Relaxed structures: P63/mmc V2AlC(0001) on Cmcm Ta3N5(110)

8 cells of V2AlC(0001) on 1 of Ta3N5(110), with [11-20] along [1-10]; the film is strained by +3.0% and −5.0% in the plane and +0.7% along its normal. The learned potential PET-MAD placed the film on the substrate, for up to three pairs of terminations. DFT then relaxed up to 6 Å on each side of the interface, with the rest of the substrate held and the rest of the film rigid, and the same atoms of each slab alone.

The slab of Cmcm Ta3N5(110) alone (70 N and 42 Ta atoms), relaxed in r2SCAN+rVV10:
112
Lattice="5.4743 0 0 0 10.272 0 0 0 38.4" pbc="T T F"
N 0.017 5.902 7.226
N 0.022 9.509 7.229
N 0.725 2.568 7.53
Ta 0.86 7.705 7.762
Ta 1.366 0.642 7.948
Ta 1.364 4.5 7.947
N 2.422 6.398 8.069
N 2.427 9.009 8.065
N 3.302 1.212 8.429
N 3.303 3.927 8.425
Ta 4.069 5.758 8.706
Ta 4.071 9.65 8.707
Ta 4.644 2.568 8.982
N 5.16 7.705 9.254
N 0.367 0.751 9.516
N 0.366 4.384 9.515
N 3.914 5.898 10.82
N 3.913 9.512 10.82
N 4.569 2.568 11.076
Ta 4.955 7.702 11.28
Ta 0.092 0.607 11.508
Ta 0.092 4.526 11.508
N 0.919 6.36 11.861
N 0.922 9.046 11.861
N 1.83 1.224 12.128
N 1.83 3.912 12.128
Ta 2.659 5.753 12.442
Ta 2.659 9.655 12.442
Ta 3.265 2.568 12.671
N 3.649 7.704 12.816
N 4.333 0.757 13.075
N 4.333 4.379 13.075
N 2.53 5.893 14.464
N 2.53 9.515 14.464
N 3.214 2.568 14.722
Ta 3.597 7.704 14.867
Ta 4.203 0.617 15.097
Ta 4.203 4.519 15.097
N 5.033 6.36 15.411
N 5.033 9.048 15.411
N 0.459 1.224 15.751
N 0.459 3.912 15.751
Ta 1.289 5.753 16.065
Ta 1.289 9.655 16.065
Ta 1.895 2.568 16.294
N 2.278 7.704 16.439
N 2.962 0.757 16.698
N 2.962 4.379 16.698
N 1.159 5.893 18.087
N 1.159 9.515 18.087
N 1.843 2.568 18.346
Ta 2.226 7.704 18.491
Ta 2.832 0.617 18.72
Ta 2.832 4.519 18.72
N 3.662 6.36 19.034
N 3.662 9.048 19.034
N 4.563 1.224 19.375
N 4.563 3.912 19.375
Ta 5.392 5.753 19.689
Ta 5.392 9.655 19.689
Ta 0.524 2.568 19.918
N 0.907 7.704 20.063
N 1.591 0.757 20.322
N 1.591 4.379 20.322
N 5.263 5.893 21.71
N 5.263 9.515 21.71
N 0.472 2.568 21.969
Ta 0.856 7.704 22.114
Ta 1.462 0.617 22.344
Ta 1.462 4.519 22.344
N 2.291 6.36 22.657
N 2.291 9.048 22.657
N 3.192 1.224 22.998
N 3.192 3.912 22.998
Ta 4.021 5.753 23.312
Ta 4.021 9.655 23.312
Ta 4.627 2.568 23.541
N 5.011 7.704 23.686
N 0.221 0.757 23.945
N 0.221 4.379 23.945
N 3.892 5.893 25.334
N 3.892 9.515 25.334
N 4.576 2.568 25.593
Ta 4.959 7.704 25.738
Ta 0.091 0.617 25.967
Ta 0.091 4.519 25.967
N 0.919 6.358 26.257
N 0.919 9.05 26.257
N 1.827 1.226 26.571
N 1.827 3.91 26.571
Ta 2.654 5.74 26.893
Ta 2.654 9.668 26.893
Ta 3.264 2.568 27.133
N 3.642 7.704 27.336
N 4.317 0.758 27.594
N 4.317 4.378 27.594
N 2.398 5.865 28.894
N 2.398 9.543 28.894
N 3.068 2.568 29.147
Ta 3.581 7.704 29.42
Ta 4.173 0.606 29.683
Ta 4.174 4.53 29.683
N 4.931 6.346 29.985
N 4.931 9.062 29.987
N 0.358 1.255 30.29
N 0.358 3.881 30.291
Ta 1.392 5.767 30.459
Ta 1.392 9.642 30.459
Ta 1.92 2.568 30.651
N 2.07 7.704 30.847
N 2.75 0.767 31.187
N 2.751 4.369 31.187

The strained slab of P63/mmc V2AlC(0001) alone (16 Al, 16 C and 32 V atoms), relaxed in r2SCAN+rVV10:
64
Lattice="5.4743 0 0 0 10.272 0 0 0 25.6" pbc="T T F"
V 2.609 1.001 7.281
V 5.346 1.001 7.281
V 1.241 3.569 7.28
V 3.978 3.569 7.28
V 2.609 6.138 7.28
V 5.346 6.137 7.28
V 1.241 8.705 7.28
V 3.978 8.706 7.281
C 1.241 1.886 8.345
C 3.978 1.886 8.345
C 2.609 4.454 8.345
C 5.346 4.454 8.345
C 1.241 7.022 8.345
C 3.978 7.022 8.345
C 2.609 9.59 8.345
C 5.346 9.59 8.345
V 1.241 0.191 9.507
V 3.978 0.191 9.507
V 2.609 2.759 9.507
V 5.346 2.759 9.507
V 1.241 5.327 9.507
V 3.978 5.327 9.507
V 2.609 7.895 9.507
V 5.346 7.895 9.507
Al 2.608 1.099 11.678
Al 5.345 1.099 11.678
Al 1.24 3.667 11.678
Al 3.977 3.667 11.678
Al 2.608 6.234 11.678
Al 5.345 6.234 11.678
Al 1.24 8.803 11.678
Al 3.977 8.803 11.678
V 1.242 0.204 13.837
V 3.98 0.204 13.837
V 2.611 2.772 13.837
V 5.348 2.772 13.837
V 1.242 5.34 13.837
V 3.98 5.34 13.837
V 2.611 7.908 13.837
V 5.348 7.908 13.837
C 1.242 1.908 14.983
C 3.979 1.908 14.983
C 2.611 4.476 14.983
C 5.348 4.476 14.983
C 1.242 7.044 14.983
C 3.979 7.044 14.983
C 2.611 9.612 14.983
C 5.348 9.612 14.983
V 2.611 1.042 16.114
V 5.349 1.042 16.114
V 1.243 3.611 16.114
V 3.98 3.611 16.114
V 2.611 6.178 16.114
V 5.349 6.178 16.114
V 1.243 8.746 16.114
V 3.98 8.746 16.114
Al 1.244 0.168 18.323
Al 3.982 0.168 18.323
Al 2.613 2.736 18.323
Al 5.35 2.736 18.323
Al 1.244 5.304 18.323
Al 3.982 5.304 18.323
Al 2.613 7.872 18.323
Al 5.35 7.872 18.323
